Relaxed crystal structures

Er2TiS5 (I4/mmm), relaxed in r2SCAN+rVV10:
{"group": "I4/mmm", "cell": {"a": 3.508, "c": 24.628}, "sites": [["Er", "4e", 0, 0, 0.335], ["Ti", "2a", 0, 0, 0], ["S", "2b", 0, 0, 0.5], ["S", "4e", 0, 0, 0.0971], ["S", "4e", 0, 0, 0.2124]]}

Er2TiS5 (Pnma), relaxed in r2SCAN+rVV10:
{"group": "Pnma", "cell": {"a": 11.223, "b": 7.525, "c": 7.082}, "sites": [["Er", "8d", 0.1783, 0.9973, 0.0278], ["Ti", "4c", 0.0057, 0.25, 0.5779], ["S", "8d", 0.413, 0.0336, 0.1605], ["S", "4c", 0.1817, 0.25, 0.3363], ["S", "4c", 0.5045, 0.25, 0.5547], ["S", "4c", 0.2958, 0.25, 0.8177]]}

Er2TiS5 (Pbam), relaxed in r2SCAN+rVV10:
{"group": "Pbam", "cell": {"a": 10.949, "b": 7.73, "c": 3.636}, "sites": [["Er", "4h", 0.3208, 0.0269, 0.5], ["Ti", "2a", 0, 0, 0], ["S", "2c", 0, 0.5, 0], ["S", "4g", 0.3095, 0.3276, 0], ["S", "4h", 0.0871, 0.1663, 0.5]]}

Er2TiS5 (C2/c), relaxed in r2SCAN+rVV10:
{"group": "C2/c", "cell": {"a": 14.948, "b": 6.202, "c": 6.862, "beta": 96.24}, "sites": [["Er", "8f", 0.0961, 0.7171, 0.0701], ["Ti", "4c", 0.25, 0.25, 0], ["S", "8f", 0.0973, 0.1248, 0.9347], ["S", "8f", 0.2167, 0.4233, 0.31], ["S", "4e", 0, 0.4239, 0.25]]}

Er2TiS5 (P21/m), relaxed in r2SCAN+rVV10:
{"group": "P2_1/m", "cell": {"a": 9.902, "b": 3.683, "c": 10.514, "beta": 118.92}, "sites": [["Er", "2e", 0.8377, 0.25, 0.0699], ["Er", "2e", 0.2892, 0.25, 0.3168], ["Ti", "2e", 0.8149, 0.25, 0.4045], ["S", "2e", 0.079, 0.75, 0.1502], ["S", "2e", 0.6494, 0.75, 0.8986], ["S", "2e", 0.7345, 0.75, 0.2363], ["S", "2e", 0.0635, 0.25, 0.4084], ["S", "2e", 0.3846, 0.75, 0.5356]]}
